Relaxed crystal structures

MoRhGe (P-62m), relaxed in r2SCAN:
{"group": "P-62m", "cell": {"a": 6.333, "c": 3.853}, "sites": [["Mo", "3g", 0.5841, 0, 0.5], ["Rh", "3f", 0.2555, 0, 0], ["Ge", "2c", "1/3", "2/3", 0], ["Ge", "1b", 0, 0, 0.5]]}

MoRuP (P-62m), relaxed in r2SCAN:
{"group": "P-62m", "cell": {"a": 6.055, "c": 3.838}, "sites": [["Mo", "3g", 0.5945, 0, 0.5], ["Ru", "3f", 0.2617, 0, 0], ["P", "2c", "1/3", "2/3", 0], ["P", "1b", 0, 0, 0.5]]}

MoRhP (P-62m), relaxed in PBE:
{"group": "P-62m", "cell": {"a": 6.052, "c": 3.917}, "sites": [["Mo", "3g", 0.6001, 0, 0.5], ["Rh", "3f", 0.2647, 0, 0], ["P", "2c", "1/3", "2/3", 0], ["P", "1b", 0, 0, 0.5]]}

MoRhP (P-62m), relaxed in r2SCAN:
{"group": "P-62m", "cell": {"a": 6.017, "c": 3.903}, "sites": [["Mo", "3g", 0.6003, 0, 0.5], ["Rh", "3f", 0.2646, 0, 0], ["P", "2c", "1/3", "2/3", 0], ["P", "1b", 0, 0, 0.5]]}

MoIrP (P-62m), relaxed in PBE:
{"group": "P-62m", "cell": {"a": 6.074, "c": 3.987}, "sites": [["Mo", "3g", 0.6075, 0, 0.5], ["Ir", "3f", 0.269, 0, 0], ["P", "2c", "1/3", "2/3", 0], ["P", "1b", 0, 0, 0.5]]}

MoPtSi (P-62m), relaxed in PBE:
{"group": "P-62m", "cell": {"a": 6.233, "c": 3.95}, "sites": [["Mo", "3g", 0.5921, 0, 0.5], ["Pt", "3f", 0.2611, 0, 0], ["Si", "2c", "1/3", "2/3", 0], ["Si", "1b", 0, 0, 0.5]]}

Mo2NiRuP2 (P-62m), relaxed in r2SCAN:
{"group": "P-62m", "cell": {"a": 5.942, "c": 7.567}, "sites": [["Mo", "6i", 0.5931, 0, 0.2387], ["Ni", "3f", 0.2525, 0, 0], ["Ru", "3g", 0.2634, 0, 0.5], ["P", "2c", "1/3", "2/3", 0], ["P", "2d", "1/3", "2/3", 0.5], ["P", "2e", 0, 0, 0.2401]]}

Mo3Ni3Ge2P (P-62m), relaxed in r2SCAN:
{"group": "P-62m", "cell": {"a": 5.968, "c": 3.779}, "sites": [["Mo", "3g", 0.5945, 0, 0.5], ["Ni", "3f", 0.241, 0, 0], ["Ge", "2c", "1/3", "2/3", 0], ["P", "1b", 0, 0, 0.5]]}

Mo3Co3Ge2P (P-62m), relaxed in PBE:
{"group": "P-62m", "cell": {"a": 6.03, "c": 3.746}, "sites": [["Mo", "3g", 0.597, 0, 0.5], ["Co", "3f", 0.2386, 0, 0], ["Ge", "2c", "1/3", "2/3", 0], ["P", "1b", 0, 0, 0.5]]}

Mo3Co3As2P (P-62m), relaxed in PBE:
{"group": "P-62m", "cell": {"a": 5.939, "c": 3.841}, "sites": [["Mo", "3g", 0.5965, 0, 0.5], ["Co", "3f", 0.2467, 0, 0], ["As", "2c", "1/3", "2/3", 0], ["P", "1b", 0, 0, 0.5]]}

Mo2NiOsP2 (P-62m), relaxed in r2SCAN:
{"group": "P-62m", "cell": {"a": 5.96, "c": 7.61}, "sites": [["Mo", "6i", 0.5949, 0, 0.2379], ["Ni", "3f", 0.2542, 0, 0], ["Os", "3g", 0.2638, 0, 0.5], ["P", "2c", "1/3", "2/3", 0], ["P", "2d", "1/3", "2/3", 0.5], ["P", "2e", 0, 0, 0.2363]]}
